Relaxed structures from a DFT study of the Σ21 (4-21)[11-2] symmetric tilt grain boundary in bcc Mo

They can include metastable forms and reference structures, such as a clean host or a free molecule. Learned potentials proposed many of the starting structures, and made any amorphous part.

One form of the boundary (Mo70), relaxed in r2SCAN:
70
Lattice="3.8589 -5.8946 0 3.8589 5.8946 0 0 0 24.6114" pbc="T T T"
Mo 2.083 -1.364 0.27
Mo 4.654 -0.498 0.553
Mo 7.211 0.302 0.843
Mo 2.105 1.126 1.164
Mo 4.649 2.024 1.658
Mo 3.356 -3.006 1.864
Mo 5.993 -2.239 2.086
Mo 4.596 4.432 2.837
Mo 3.248 -0.472 3.182
Mo 5.844 0.365 3.279
Mo 0.777 1.187 3.324
Mo 5.604 -2.041 4.493
Mo 2.979 -2.849 4.601
Mo 4.343 2.169 4.747
Mo 1.857 1.334 5.483
Mo 6.927 0.489 5.694
Mo 4.338 -0.321 5.953
Mo 1.762 -1.198 6.223
Mo 3.09 3.889 6.687
Mo 4.304 -2.849 7.07
Mo 5.628 2.197 7.327
Mo 3.079 1.349 7.702
Mo 0.485 0.512 8.053
Mo 5.624 -0.325 8.394
Mo 3.052 -1.171 8.718
Mo 4.356 3.891 9.057
Mo 5.635 -2.845 9.421
Mo 3.055 -3.698 9.777
Mo 4.358 1.358 10.112
Mo 1.784 0.523 10.441
Mo 6.928 -0.32 10.789
Mo 4.349 -1.16 11.144
Mo 1.783 -2.004 11.473
Mo 3.089 3.045 11.784
Mo 4.328 -3.692 12.163
Mo 5.635 1.364 12.575
Mo 3.064 0.498 12.859
Mo 0.507 -0.302 13.148
Mo 5.613 -1.126 13.47
Mo 3.069 -2.024 13.964
Mo 4.362 3.006 14.17
Mo 1.724 2.239 14.392
Mo 3.121 -4.432 15.143
Mo 4.47 0.472 15.487
Mo 1.874 -0.365 15.585
Mo 3.082 4.708 15.63
Mo 2.114 2.041 16.799
Mo 4.739 2.849 16.907
Mo 3.375 -2.169 17.053
Mo 5.861 -1.334 17.789
Mo 0.791 -0.489 18
Mo 3.38 0.321 18.259
Mo 5.956 1.198 18.528
Mo 4.627 -3.889 18.993
Mo 3.414 2.849 19.376
Mo 2.089 -2.197 19.633
Mo 4.639 -1.349 20.007
Mo 7.233 -0.512 20.359
Mo 2.094 0.325 20.7
Mo 4.666 1.171 21.023
Mo 3.362 -3.891 21.363
Mo 2.083 2.845 21.727
Mo 4.662 3.698 22.083
Mo 3.36 -1.358 22.417
Mo 5.934 -0.523 22.747
Mo 0.79 0.32 23.095
Mo 3.369 1.16 23.45
Mo 5.935 2.004 23.779
Mo 4.629 -3.045 24.09
Mo 3.39 3.692 24.469

One form of the boundary (Mo150), relaxed in r2SCAN:
150
Lattice="7.7178 0 0 0 11.7891 0 0 0 26.3319" pbc="T T T"
Mo 4.164 1.28 0.003
Mo 2.876 7.987 0.335
Mo 6.738 2.128 0.352
Mo 1.586 2.97 0.692
Mo 5.445 8.831 0.677
Mo 4.162 3.805 1.034
Mo 0.291 9.667 1
Mo 6.741 4.643 1.4
Mo 2.864 10.516 1.354
Mo 1.581 5.474 1.744
Mo 5.446 11.367 1.711
Mo 0.289 0.433 2.047
Mo 4.164 6.317 2.071
Mo 2.847 1.28 2.354
Mo 6.718 7.146 2.39
Mo 5.466 2.123 2.746
Mo 1.609 7.978 2.74
Mo 4.155 8.817 3.13
Mo 0.286 2.979 3.153
Mo 2.847 3.821 3.423
Mo 6.712 9.689 3.394
Mo 1.546 10.505 3.669
Mo 5.468 4.636 3.791
Mo 4.175 11.337 4.022
Mo 0.287 5.421 4.249
Mo 6.723 0.477 4.532
Mo 2.889 6.319 4.553
Mo 1.543 1.335 4.726
Mo 5.504 7.143 4.803
Mo 4.219 2.067 4.95
Mo 0.383 7.957 4.944
Mo 2.848 8.761 5.65
Mo 6.616 2.935 5.816
Mo 5.287 9.722 5.906
Mo 1.463 3.813 5.966
Mo 4.149 4.648 6.064
Mo 0.096 10.494 6.071
Mo 2.744 11.366 6.112
Mo 7.295 8.003 7.213
Mo 3.513 2.129 7.267
Mo 4.618 7.149 7.27
Mo 0.91 1.276 7.393
Mo 6.115 0.433 7.496
Mo 2.093 6.324 7.457
Mo 7.329 5.389 7.763
Mo 3.665 11.33 8.29
Mo 4.884 4.588 8.451
Mo 1.026 10.502 8.458
Mo 2.253 3.841 8.678
Mo 6.122 9.702 8.701
Mo 7.408 2.975 8.904
Mo 3.531 8.792 8.988
Mo 4.881 2.096 9.447
Mo 0.971 7.97 9.392
Mo 6.09 7.12 9.738
Mo 2.234 1.281 9.813
Mo 3.533 6.326 10.046
Mo 7.417 0.422 10.055
Mo 0.961 5.472 10.328
Mo 4.874 11.35 10.464
Mo 6.141 4.641 10.723
Mo 2.253 10.504 10.796
Mo 3.538 3.806 11.114
Mo 7.404 9.66 11.121
Mo 0.973 2.966 11.423
Mo 4.833 8.82 11.443
Mo 6.142 2.117 11.775
Mo 2.26 7.977 11.782
Mo 3.553 1.269 12.145
Mo 7.403 7.142 12.129
Mo 0.983 0.411 12.486
Mo 4.838 6.304 12.479
Mo 2.265 5.479 12.807
Mo 6.143 11.365 12.825
Mo 7.418 4.639 13.153
Mo 3.554 10.509 13.169
Mo 4.842 3.802 13.501
Mo 0.98 9.661 13.518
Mo 2.272 2.958 13.843
Mo 6.131 8.819 13.858
Mo 7.427 2.122 14.166
Mo 3.556 7.984 14.2
Mo 4.854 1.273 14.52
Mo 0.977 7.146 14.566
Mo 2.271 0.422 14.877
Mo 6.137 6.315 14.909
Mo 3.554 5.472 15.237
Mo 7.429 11.356 15.213
Mo 4.871 10.509 15.52
Mo 1 4.643 15.555
Mo 6.109 3.811 15.906
Mo 2.252 9.666 15.912
Mo 3.563 2.973 16.296
Mo 7.432 8.81 16.319
Mo 1.006 2.1 16.56
Mo 4.87 7.968 16.589
Mo 6.171 1.284 16.835
Mo 2.25 7.153 16.956
Mo 3.542 0.452 17.188
Mo 7.431 6.368 17.415
Mo 4.828 5.471 17.719
Mo 0.995 11.312 17.698
Mo 6.175 10.454 17.892
Mo 2.214 4.646 17.969
Mo 7.334 3.832 18.11
Mo 3.499 9.722 18.116
Mo 4.87 3.028 18.816
Mo 1.101 8.854 18.982
Mo 2.431 2.067 19.072
Mo 6.255 7.976 19.132
Mo 7.622 1.295 19.237
Mo 3.568 7.141 19.23
Mo 4.974 0.423 19.278
Mo 0.422 3.786 20.379
Mo 3.1 4.64 20.436
Mo 4.205 9.66 20.433
Mo 5.625 5.465 20.623
Mo 6.807 10.513 20.559
Mo 1.603 11.356 20.661
Mo 0.389 6.4 20.929
Mo 4.053 0.459 21.456
Mo 6.692 1.287 21.624
Mo 2.833 7.201 21.617
Mo 5.465 7.948 21.844
Mo 1.596 2.087 21.867
Mo 0.309 8.814 22.07
Mo 4.187 2.997 22.154
Mo 6.747 3.819 22.558
Mo 2.837 9.693 22.613
Mo 1.628 4.669 22.904
Mo 5.484 10.508 22.979
Mo 4.185 5.464 23.212
Mo 0.301 11.367 23.221
Mo 6.757 6.317 23.494
Mo 2.844 0.439 23.63
Mo 1.577 7.148 23.889
Mo 5.465 1.285 23.962
Mo 0.313 2.129 24.287
Mo 4.18 7.983 24.28
Mo 2.885 2.969 24.609
Mo 6.745 8.823 24.589
Mo 5.458 3.812 24.948
Mo 1.576 9.672 24.94
Mo 0.315 4.647 25.295
Mo 4.165 10.52 25.311
Mo 2.88 5.485 25.645
Mo 6.735 11.378 25.652
Mo 1.575 0.424 25.991
Mo 5.453 6.311 25.972
Mo 0.3 7.15 26.319

One form of the boundary (Mo150), relaxed in r2SCAN:
150
Lattice="7.7178 0 0 0 11.7891 0 0 0 26.3301" pbc="T T T"
Mo 6.8 1.673 0.128
Mo 2.927 7.586 0.066
Mo 1.642 2.515 0.432
Mo 5.48 8.419 0.389
Mo 0.346 9.262 0.714
Mo 4.202 3.37 0.769
Mo 6.785 4.212 1.125
Mo 2.904 10.1 1.062
Mo 5.488 10.942 1.433
Mo 1.633 5.057 1.472
Mo 4.201 5.891 1.788
Mo 0.343 11.781 1.782
Mo 2.917 0.838 2.137
Mo 6.762 6.731 2.113
Mo 5.491 1.682 2.498
Mo 1.621 7.572 2.451
Mo 0.343 2.53 2.844
Mo 4.205 8.42 2.794
Mo 6.765 9.255 3.134
Mo 2.915 3.356 3.171
Mo 5.478 4.2 3.527
Mo 1.619 10.104 3.468
Mo 4.205 10.949 3.84
Mo 0.338 5.039 3.874
Mo 6.758 0.009 4.207
Mo 2.907 5.881 4.198
Mo 1.607 0.851 4.519
Mo 5.476 6.72 4.517
Mo 0.323 7.561 4.835
Mo 4.213 1.689 4.916
Mo 2.94 8.407 5.164
Mo 6.752 2.522 5.316
Mo 1.605 3.379 5.599
Mo 5.487 9.261 5.57
Mo 0.302 10.121 5.816
Mo 4.163 4.173 5.901
Mo 2.949 10.934 6.177
Mo 6.764 5.027 6.252
Mo 5.477 0.021 6.723
Mo 1.607 5.848 6.657
Mo 4.195 6.761 6.937
Mo 0.323 0.889 6.954
Mo 2.956 1.636 7.184
Mo 6.815 7.558 7.176
Mo 1.735 8.388 7.342
Mo 5.401 2.436 7.875
Mo 4.186 9.275 8.135
Mo 0.162 3.373 8.184
Mo 6.7 10.117 8.238
Mo 2.694 4.201 8.364
Mo 5.368 5.053 8.422
Mo 1.585 10.971 8.367
Mo 0.819 8.423 9.522
Mo 2.222 1.698 9.573
Mo 5.884 7.551 9.564
Mo 7.261 0.86 9.672
Mo 3.358 6.776 9.725
Mo 4.687 11.77 9.827
Mo 0.919 5.819 9.977
Mo 6.176 5.013 10.686
Mo 2.289 10.907 10.688
Mo 3.577 4.198 10.829
Mo 7.33 10.175 10.91
Mo 0.963 3.372 11.077
Mo 4.793 9.317 11.107
Mo 6.079 2.472 11.379
Mo 2.244 8.392 11.616
Mo 3.542 1.686 11.84
Mo 7.335 7.561 11.966
Mo 0.919 0.868 12.216
Mo 4.784 6.747 12.237
Mo 6.074 0.025 12.487
Mo 2.229 5.875 12.499
Mo 7.404 5.037 12.883
Mo 3.532 10.959 12.901
Mo 4.79 4.203 13.231
Mo 0.918 10.117 13.293
Mo 2.238 3.37 13.554
Mo 6.076 9.274 13.597
Mo 7.372 2.527 13.879
Mo 3.516 8.419 13.934
Mo 4.814 1.69 14.227
Mo 0.933 7.577 14.29
Mo 2.23 0.847 14.598
Mo 6.085 6.732 14.638
Mo 7.375 0.008 14.947
Mo 3.517 5.898 14.953
Mo 0.956 5.058 15.278
Mo 4.801 10.951 15.303
Mo 6.097 4.217 15.616
Mo 2.226 10.107 15.663
Mo 3.513 3.37 15.959
Mo 7.375 9.259 16.009
Mo 0.953 2.534 16.299
Mo 4.803 8.434 16.336
Mo 6.099 1.686 16.633
Mo 2.239 7.589 16.692
Mo 3.513 0.84 17.005
Mo 7.38 6.75 17.039
Mo 4.81 5.908 17.363
Mo 0.959 11.78 17.372
Mo 2.242 5.069 17.682
Mo 6.111 10.938 17.684
Mo 7.395 4.228 18
Mo 3.505 10.1 18.081
Mo 4.777 3.383 18.329
Mo 0.966 9.267 18.481
Mo 2.231 2.528 18.735
Mo 6.112 8.41 18.764
Mo 7.416 1.668 18.981
Mo 3.555 7.616 19.066
Mo 4.769 0.856 19.342
Mo 0.954 6.762 19.417
Mo 6.111 5.941 19.822
Mo 2.241 11.768 19.888
Mo 3.523 5.029 20.102
Mo 7.394 10.901 20.119
Mo 0.903 4.231 20.341
Mo 4.762 10.153 20.349
Mo 5.983 3.401 20.507
Mo 2.317 9.353 21.04
Mo 3.532 2.514 21.3
Mo 7.556 8.416 21.349
Mo 1.017 1.672 21.403
Mo 6.133 0.818 21.532
Mo 5.024 7.588 21.529
Mo 2.35 6.736 21.587
Mo 6.899 3.366 22.687
Mo 1.834 4.238 22.729
Mo 5.496 10.091 22.738
Mo 0.456 10.929 22.837
Mo 4.36 5.013 22.89
Mo 3.031 0.019 22.992
Mo 6.798 5.97 23.142
Mo 5.429 0.883 23.853
Mo 1.542 6.776 23.851
Mo 4.141 7.591 23.994
Mo 0.388 1.614 24.076
Mo 6.755 8.417 24.242
Mo 2.925 2.472 24.272
Mo 1.638 9.317 24.544
Mo 5.474 3.397 24.781
Mo 4.176 10.103 25.005
Mo 0.383 4.228 25.132
Mo 2.934 5.042 25.402
Mo 6.799 10.921 25.381
Mo 5.488 5.914 25.664
Mo 1.643 11.764 25.652
Mo 0.313 6.752 26.048
Mo 4.186 0.83 26.066

One form of the boundary (Mo72), relaxed in r2SCAN:
72
Lattice="3.8589 -5.8946 0 3.8589 5.8946 0 0 0 25.3128" pbc="T T T"
Mo 1.365 -1.281 0.101
Mo 3.924 -0.438 0.48
Mo 6.45 0.428 0.799
Mo 1.363 1.267 1.115
Mo 3.915 2.094 1.672
Mo 2.576 -2.978 1.976
Mo 5.149 -2.151 2.154
Mo 3.871 4.652 2.299
Mo 2.759 -0.402 2.781
Mo 5.248 0.174 3.378
Mo 4.051 -4.768 3.453
Mo 1.221 -1.385 4.505
Mo 2.508 3.671 4.588
Mo 3.831 -2.602 4.798
Mo 5.127 2.026 5.213
Mo 2.52 1.221 5.447
Mo 3.773 -5.451 5.969
Mo 5.106 -0.413 6.271
Mo 2.521 -1.229 6.68
Mo 3.77 3.751 6.987
Mo 5.081 -2.956 7.292
Mo 2.518 -3.759 7.625
Mo 3.796 1.276 7.958
Mo 1.221 0.435 8.321
Mo 6.356 -0.415 8.669
Mo 3.801 -1.254 9.032
Mo 5.08 3.795 9.359
Mo 2.509 2.95 9.693
Mo 3.794 -3.78 10.041
Mo 5.084 1.282 10.376
Mo 2.518 0.433 10.725
Mo 3.807 5.479 11.07
Mo 5.082 -1.268 11.427
Mo 2.527 -2.098 11.814
Mo 3.824 2.961 12.105
Mo 5.094 -3.765 12.409
Mo 6.353 1.281 12.758
Mo 3.794 0.438 13.136
Mo 1.268 -0.428 13.456
Mo 6.355 -1.267 13.772
Mo 3.803 -2.094 14.328
Mo 5.142 2.978 14.632
Mo 2.568 2.151 14.81
Mo 3.847 -4.652 14.955
Mo 4.959 0.402 15.437
Mo 2.47 -0.174 16.034
Mo 3.667 4.768 16.109
Mo 5.21 -3.671 17.244
Mo 6.497 1.385 17.162
Mo 3.886 2.602 17.455
Mo 2.591 -2.026 17.869
Mo 5.198 -1.221 18.104
Mo 3.945 5.451 18.626
Mo 2.612 0.413 18.927
Mo 5.197 1.229 19.337
Mo 3.948 -3.751 19.644
Mo 2.636 2.956 19.949
Mo 5.2 3.759 20.281
Mo 3.921 -1.276 20.614
Mo 6.496 -0.435 20.978
Mo 1.362 0.415 21.326
Mo 3.917 1.254 21.689
Mo 2.638 -3.795 22.016
Mo 5.209 -2.95 22.349
Mo 3.923 3.78 22.697
Mo 2.634 -1.282 23.032
Mo 5.2 -0.433 23.381
Mo 3.91 -5.479 23.726
Mo 2.636 1.268 24.083
Mo 5.191 2.098 24.47
Mo 3.893 -2.961 24.761
Mo 2.624 3.765 25.065

One form of the boundary (Mo148), relaxed in r2SCAN:
148
Lattice="11.5767 -5.8946 0 3.8589 5.8946 0 0 0 26.02" pbc="T T T"
Mo 12.985 -0.513 0.118
Mo 11.681 -5.573 0.384
Mo 7.841 0.287 0.387
Mo 2.679 1.149 0.611
Mo 10.432 1.141 0.833
Mo 5.304 1.981 0.974
Mo 9.128 -3.907 1.246
Mo 7.857 2.816 1.429
Mo 11.703 -3.023 1.506
Mo 2.678 3.711 1.72
Mo 6.564 -2.258 1.796
Mo 5.268 4.489 1.96
Mo 9.149 -1.421 2.181
Mo 4.032 -0.582 2.259
Mo 11.689 -0.526 2.659
Mo 6.562 0.303 2.788
Mo 14.271 0.357 2.865
Mo 1.392 1.196 2.998
Mo 9.181 1.114 3.097
Mo 4.049 1.936 3.159
Mo 11.632 1.898 3.823
Mo 6.498 2.699 3.908
Mo 10.356 -3.021 4.218
Mo 12.9 -2.183 4.305
Mo 5.184 -2.119 4.33
Mo 3.958 4.539 4.344
Mo 7.779 -1.365 4.384
Mo 2.742 -0.537 4.389
Mo 3.733 2.157 5.541
Mo 1.138 1.323 5.643
Mo 8.799 1.398 5.577
Mo 13.959 0.489 5.698
Mo 11.45 -0.364 5.835
Mo 6.306 0.534 5.784
Mo 3.838 -0.339 6.511
Mo 8.936 -1.168 6.569
Mo 5.023 4.704 6.7
Mo 6.312 -2.022 6.838
Mo 13.979 -1.991 6.918
Mo 11.417 -2.832 7.075
Mo 7.579 3.034 7.22
Mo 8.849 -3.71 7.347
Mo 5.051 2.22 7.705
Mo 10.18 1.374 7.825
Mo 2.389 1.38 8.058
Mo 11.398 -5.365 8.249
Mo 7.568 0.532 8.263
Mo 12.699 -0.302 8.481
Mo 5.045 -0.32 8.7
Mo 10.158 -1.158 8.833
Mo 2.434 -1.159 9.042
Mo 7.59 -1.999 9.232
Mo 3.703 3.907 9.345
Mo 12.696 -2.827 9.598
Mo 8.877 3.048 9.633
Mo 10.144 -3.673 9.871
Mo 6.305 2.218 10.041
Mo 11.448 1.379 10.219
Mo 3.722 1.381 10.397
Mo 8.881 0.544 10.619
Mo 1.137 0.529 10.697
Mo 14.01 -0.298 10.957
Mo 6.303 -0.308 11.053
Mo 11.443 -1.148 11.267
Mo 3.721 -1.146 11.427
Mo 8.867 -1.989 11.623
Mo 5.013 3.896 11.761
Mo 6.299 -2.817 12.027
Mo 2.449 3.052 12.044
Mo 11.45 -3.673 12.314
Mo 7.589 2.238 12.43
Mo 8.882 -4.508 12.627
Mo 5.018 1.382 12.818
Mo 10.153 0.555 12.995
Mo 2.451 0.513 13.128
Mo 7.594 -0.287 13.397
Mo 3.755 5.573 13.394
Mo 12.756 -1.149 13.621
Mo 5.003 -1.141 13.843
Mo 10.131 -1.981 13.984
Mo 6.308 3.907 14.256
Mo 7.578 -2.816 14.439
Mo 3.733 3.023 14.516
Mo 12.758 -3.711 14.73
Mo 8.872 2.258 14.806
Mo 10.168 -4.489 14.97
Mo 6.287 1.421 15.191
Mo 11.404 0.582 15.269
Mo 3.747 0.526 15.669
Mo 8.873 -0.303 15.798
Mo 1.165 -0.357 15.875
Mo 14.044 -1.196 16.008
Mo 6.255 -1.114 16.107
Mo 11.387 -1.936 16.169
Mo 3.803 -1.898 16.833
Mo 8.937 -2.699 16.918
Mo 5.079 3.021 17.228
Mo 10.252 2.119 17.34
Mo 2.535 2.183 17.315
Mo 11.478 -4.539 17.354
Mo 12.694 0.537 17.399
Mo 7.656 1.365 17.394
Mo 11.703 -2.157 18.551
Mo 6.637 -1.398 18.587
Mo 14.297 -1.323 18.653
Mo 1.476 -0.489 18.708
Mo 9.13 -0.534 18.794
Mo 3.985 0.364 18.845
Mo 11.597 0.339 19.522
Mo 6.5 1.168 19.579
Mo 10.413 -4.704 19.71
Mo 9.124 2.022 19.848
Mo 1.457 1.991 19.928
Mo 4.019 2.832 20.085
Mo 7.857 -3.034 20.23
Mo 6.587 3.71 20.357
Mo 10.384 -2.22 20.716
Mo 5.255 -1.374 20.835
Mo 13.047 -1.38 21.068
Mo 7.868 -0.532 21.273
Mo 4.037 5.365 21.259
Mo 2.737 0.302 21.491
Mo 10.391 0.32 21.71
Mo 5.278 1.158 21.843
Mo 13.001 1.159 22.052
Mo 7.846 1.999 22.243
Mo 11.732 -3.907 22.355
Mo 6.558 -3.048 22.643
Mo 2.739 2.827 22.608
Mo 5.291 3.673 22.881
Mo 9.131 -2.218 23.051
Mo 3.987 -1.379 23.229
Mo 11.713 -1.381 23.407
Mo 6.555 -0.544 23.629
Mo 14.298 -0.529 23.707
Mo 1.425 0.298 23.967
Mo 9.133 0.308 24.063
Mo 3.993 1.148 24.277
Mo 11.715 1.146 24.437
Mo 6.568 1.989 24.633
Mo 10.423 -3.896 24.771
Mo 9.137 2.817 25.037
Mo 12.987 -3.052 25.054
Mo 3.986 3.673 25.324
Mo 7.846 -2.238 25.44
Mo 6.554 4.508 25.637
Mo 10.417 -1.382 25.828
Mo 5.283 -0.555 26.005

The cleaved cell (Mo70), relaxed in r2SCAN:
70
Lattice="3.8589 -5.8946 0 3.8589 5.8946 0 0 0 37.6114" pbc="T T F"
Mo 5.654 -2.025 7.051
Mo 3.149 -2.867 7.358
Mo 4.385 2.156 7.632
Mo 1.849 1.382 7.934
Mo 6.979 0.568 8.215
Mo 4.391 -0.311 8.493
Mo 1.8 -1.179 8.855
Mo 3.059 3.89 9.19
Mo 4.326 -2.876 9.572
Mo 5.611 2.19 9.891
Mo 3.037 1.357 10.239
Mo 0.469 0.506 10.586
Mo 5.61 -0.333 10.928
Mo 3.048 -1.174 11.27
Mo 4.346 3.882 11.634
Mo 5.642 -2.856 11.981
Mo 3.066 -3.707 12.325
Mo 4.36 1.351 12.665
Mo 1.783 0.52 12.995
Mo 6.933 -0.32 13.346
Mo 4.349 -1.167 13.696
Mo 1.781 -2.009 14.022
Mo 3.078 3.038 14.336
Mo 4.321 -3.696 14.711
Mo 5.631 1.36 15.122
Mo 3.058 0.494 15.402
Mo 0.502 -0.31 15.695
Mo 5.604 -1.132 16.017
Mo 3.064 -2.034 16.524
Mo 4.358 2.996 16.715
Mo 1.722 2.23 16.942
Mo 3.111 -4.448 17.694
Mo 4.464 0.463 18.046
Mo 1.862 -0.37 18.133
Mo 3.075 4.69 18.177
Mo 2.105 2.038 19.344
Mo 4.739 2.849 19.448
Mo 3.375 -2.16 19.599
Mo 5.858 -1.33 20.337
Mo 0.778 -0.488 20.549
Mo 3.369 0.324 20.807
Mo 5.944 1.207 21.075
Mo 4.612 -3.882 21.544
Mo 3.398 2.85 21.929
Mo 2.076 -2.191 22.183
Mo 4.625 -1.339 22.556
Mo 7.22 -0.504 22.909
Mo 2.072 0.333 23.247
Mo 4.651 1.181 23.575
Mo 3.351 -3.88 23.912
Mo 2.072 2.862 24.266
Mo 4.648 3.707 24.617
Mo 3.358 -1.355 24.953
Mo 5.93 -0.519 25.291
Mo 0.788 0.334 25.633
Mo 3.351 1.17 25.975
Mo 5.908 2.011 26.339
Mo 4.616 -3.044 26.683
Mo 3.326 3.698 27.027
Mo 2.036 -1.349 27.368
Mo 4.607 -0.512 27.722
Mo 7.183 0.313 28.036
Mo 2.056 1.185 28.423
Mo 4.652 2.015 28.755
Mo 3.385 -3.017 29.115
Mo 5.981 -2.136 29.394
Mo 4.7 4.574 29.68
Mo 3.382 -0.552 29.976
Mo 6 0.324 30.254
Mo 0.783 1.156 30.561
